Relaxed structures: P42/mnm SnO2(110) on F-43m CdTe(100)

2 cells of SnO2(110) on 2 of CdTe(100), with [1-10] along [001]; the film is strained by +1.8% and −2.9% in the plane and −0.4% along its normal. The learned potential PET-MAD placed the film on the substrate, for up to three pairs of terminations. DFT then relaxed up to 6 Å on each side of the interface, with the rest of the substrate held and the rest of the film rigid, and the same atoms of each slab alone.

The interface (14 Cd, 48 O, 24 Sn and 14 Te atoms), relaxed in r2SCAN+rVV10:
100
Lattice="4.6152 4.6152 0 -4.6152 4.6152 0 0 0 57.6" pbc="T T F"
Te -0.024 2.299 7.287
Cd 0.013 4.02 9.348
Cd 0.002 0.595 9.357
Te -2.304 4.622 10.872
Te 2.309 4.622 10.883
Cd -2.283 6.926 12.527
Cd 2.286 6.935 12.529
Te 0 2.308 14.149
Te 0 6.923 14.149
Cd 0 0 15.781
Cd 0 4.615 15.781
Te -2.308 4.615 17.413
Te 2.308 4.615 17.413
Cd -2.308 2.308 19.044
Cd 2.308 2.308 19.044
Te 0 2.308 20.676
Te 0 6.923 20.676
Cd 0 0 22.308
Cd 0 4.615 22.308
Te -2.308 4.615 23.939
Te 2.308 4.615 23.939
Cd -2.109 2.303 25.609
Cd 2.182 2.252 25.559
Te -0.032 7.402 26.941
Te 0.08 2.557 27.365
Cd 4.266 4.892 29.004
Cd -0.259 5.703 29.019
Te -2.28 3.984 29.548
O 3.106 4.255 30.849
O 0.585 6.398 30.936
O 0.394 3.8 32.029
O -2.007 6.224 32.144
Sn -1.693 4.137 32.239
Sn 1.799 5.267 32.151
Sn -0.531 7.605 32.201
O -1.383 2.062 32.324
Sn 0.619 1.824 32.432
O -3.766 4.433 32.472
O 2.86 4.087 33.526
O 0.605 6.394 33.518
O -1.609 4.19 34.282
O 0.686 1.913 34.39
Sn -0.512 3.021 35.643
Sn 2.945 4.156 35.582
O 0.907 4.429 35.639
Sn -2.803 5.309 35.625
O 2.698 6.21 35.566
Sn 0.647 6.466 35.571
O -1.394 6.729 35.614
O 0.386 8.518 35.56
O 0.643 1.851 36.896
O -1.665 4.158 36.896
O 2.951 4.159 37.642
O 0.643 6.467 37.642
Sn 0.645 1.853 38.942
O -1.397 2.112 38.942
O 0.379 3.901 38.941
Sn -1.663 4.161 38.942
O -3.705 4.42 38.942
Sn 1.799 5.314 38.942
O -1.929 6.209 38.941
Sn -0.509 7.622 38.942
O 2.95 4.158 40.242
O 0.643 6.466 40.242
O 0.643 1.851 40.988
O -1.664 4.159 40.988
Sn -0.509 3.007 42.288
Sn 2.952 4.161 42.288
O 0.91 4.42 42.288
Sn -2.817 5.314 42.288
O 2.686 6.209 42.286
Sn 0.645 6.468 42.288
O -1.397 6.728 42.288
O 0.379 8.517 42.286
O 0.643 1.851 43.588
O -1.665 4.158 43.588
O 2.951 4.159 44.333
O 0.643 6.467 44.333
O -1.406 2.109 45.614
O 0.387 3.901 45.627
O -3.714 4.417 45.614
Sn 1.798 5.313 45.575
O -1.921 6.209 45.627
Sn -0.51 7.621 45.575
Sn 0.642 1.85 45.674
Sn -1.665 4.157 45.674
O 2.958 4.166 46.887
O 0.65 6.473 46.887
O 0.63 1.838 47.712
O -1.677 4.145 47.712
Sn 2.95 4.159 48.869
Sn 0.643 6.467 48.869
O 0.94 4.457 49.112
O -1.368 6.765 49.112
Sn -0.513 3.003 49.17
Sn -2.82 5.311 49.17
O 2.646 6.162 49.172
O 0.339 8.469 49.172
O 0.655 1.864 50.313
O -1.653 4.172 50.313

The strained slab of P42/mnm SnO2(110) alone (48 O and 24 Sn atoms), relaxed in r2SCAN+rVV10:
72
Lattice="4.6152 4.6152 0 -4.6152 4.6152 0 0 0 33.6" pbc="T T F"
O 2.986 4.209 7.101
O 0.678 6.517 7.1
O 0.341 3.872 8.226
Sn 1.796 5.328 8.243
O -1.967 6.179 8.226
Sn -0.511 7.635 8.243
O -1.37 2.161 8.357
O -3.677 4.47 8.358
Sn 0.645 1.869 8.55
Sn -1.663 4.176 8.55
O 2.918 4.14 9.705
O 0.61 6.448 9.705
O 0.661 1.884 10.524
O -1.646 4.191 10.524
Sn 2.947 4.17 11.736
Sn 0.639 6.477 11.736
Sn -0.51 3.02 11.839
O 0.899 4.429 11.811
Sn -2.818 5.328 11.84
O 2.695 6.226 11.775
O -1.409 6.737 11.811
O 0.388 8.533 11.775
O 0.641 1.863 13.081
O -1.667 4.171 13.081
O 2.949 4.172 13.827
O 0.641 6.479 13.827
Sn 0.643 1.866 15.127
O -1.399 2.125 15.127
O 0.377 3.914 15.126
Sn -1.665 4.173 15.127
O -3.707 4.433 15.127
Sn 1.797 5.327 15.127
O -1.931 6.222 15.126
Sn -0.511 7.635 15.127
O 2.949 4.171 16.427
O 0.641 6.479 16.427
O 0.641 1.864 17.172
O -1.666 4.172 17.172
Sn -0.511 3.019 18.473
Sn 2.95 4.173 18.473
O 0.909 4.433 18.473
Sn -2.818 5.327 18.473
O 2.684 6.222 18.471
Sn 0.643 6.481 18.473
O -1.399 6.74 18.473
O 0.377 8.529 18.471
O 0.641 1.863 19.772
O -1.667 4.171 19.772
O 2.949 4.172 20.518
O 0.641 6.479 20.518
O -1.408 2.122 21.799
O 0.385 3.914 21.812
O -3.716 4.429 21.799
Sn 1.796 5.326 21.76
O -1.923 6.221 21.812
Sn -0.512 7.633 21.76
Sn 0.64 1.863 21.859
Sn -1.667 4.17 21.859
O 2.956 4.178 23.072
O 0.649 6.486 23.072
O 0.629 1.85 23.897
O -1.679 4.158 23.897
Sn 2.949 4.172 25.054
Sn 0.641 6.48 25.054
O 0.938 4.47 25.297
O -1.369 6.777 25.297
Sn -0.515 3.016 25.355
Sn -2.822 5.324 25.355
O 2.644 6.174 25.357
O 0.337 8.482 25.357
O 0.653 1.877 26.498
O -1.655 4.185 26.498

The interface (14 Cd, 48 O, 24 Sn and 14 Te atoms), relaxed in r2SCAN+rVV10:
100
Lattice="4.6152 4.6152 0 -4.6152 4.6152 0 0 0 56" pbc="T T F"
Te -0.323 2.311 7.13
Cd 2.305 2.304 7.094
Te 0.319 6.923 7.125
Cd 0 0.001 8.806
Cd 0 4.618 8.809
Te -2.309 4.63 10.456
Te 2.308 4.602 10.456
Cd -2.308 2.308 12.081
Cd 2.308 2.308 12.081
Te 0 2.308 13.713
Te 0 6.923 13.713
Cd 0 0 15.345
Cd 0 4.615 15.345
Te -2.308 4.615 16.976
Te 2.308 4.615 16.976
Cd -2.308 2.308 18.608
Cd 2.308 2.308 18.608
Te 0 2.308 20.24
Te 0 6.923 20.24
Cd 0 0 21.871
Cd 0 4.615 21.871
Te -2.292 4.63 23.491
Te 2.293 4.58 23.493
Cd 2.302 6.915 25.116
Cd -2.298 6.91 25.215
Te -0.039 1.943 26.776
Te 0.043 7.231 26.805
Cd 0.029 4.583 27.299
O 0.147 4.504 29.502
O -2.184 6.77 29.499
O -2.455 4.176 30.636
O 2.735 4.773 30.637
O -0.162 1.891 30.701
Sn 1.301 3.311 30.673
Sn -1.033 5.652 30.694
O 0.426 7.078 30.706
Sn -4.473 4.486 30.875
Sn 2.438 6.781 30.909
O 0.14 4.481 32.075
O -2.176 6.788 32.107
O -4.476 4.482 32.872
O 2.443 6.785 32.891
Sn 0.138 4.48 34.122
Sn -2.171 6.787 34.136
Sn -1.014 1.018 34.201
O 0.394 2.431 34.161
Sn -3.326 3.327 34.201
O 2.188 4.224 34.155
O -1.912 4.735 34.154
O -0.12 6.529 34.157
O -2.171 2.172 35.454
O -4.478 4.48 35.454
O 0.137 4.48 36.2
O -2.17 6.788 36.2
O -0.127 1.915 37.498
Sn -2.169 2.174 37.5
Sn 1.293 3.328 37.5
O -2.435 4.222 37.498
Sn -4.476 4.482 37.5
O 2.712 4.741 37.5
Sn -1.015 5.636 37.5
O 0.405 7.049 37.5
O 0.137 4.48 38.8
O -2.171 6.787 38.8
O -2.17 2.172 39.545
O -4.478 4.48 39.545
Sn -1.015 1.02 40.846
O 0.405 2.433 40.846
Sn -3.322 3.328 40.846
O 2.181 4.222 40.844
Sn 0.139 4.482 40.845
O -1.903 4.741 40.846
O -0.127 6.53 40.844
Sn -2.169 6.789 40.845
O -2.171 2.172 42.145
O -4.478 4.48 42.145
O 0.137 4.48 42.891
O -2.17 6.788 42.891
Sn 1.292 3.327 44.132
Sn -1.016 5.634 44.132
O -0.119 1.915 44.184
Sn -2.171 2.171 44.232
O -2.427 4.222 44.184
Sn -4.479 4.479 44.232
O 2.703 4.738 44.172
O 0.396 7.045 44.172
O 0.145 4.487 45.444
O -2.163 6.795 45.444
O 2.432 6.774 46.27
O 0.125 9.082 46.27
Sn 0.137 4.481 47.427
Sn -2.171 6.788 47.427
O 0.434 2.471 47.67
O 2.14 4.175 47.73
O -1.873 4.778 47.67
Sn 3.597 5.632 47.728
O -0.167 6.483 47.73
Sn 1.289 7.94 47.728
O -2.158 2.186 48.871
O -4.466 4.493 48.871
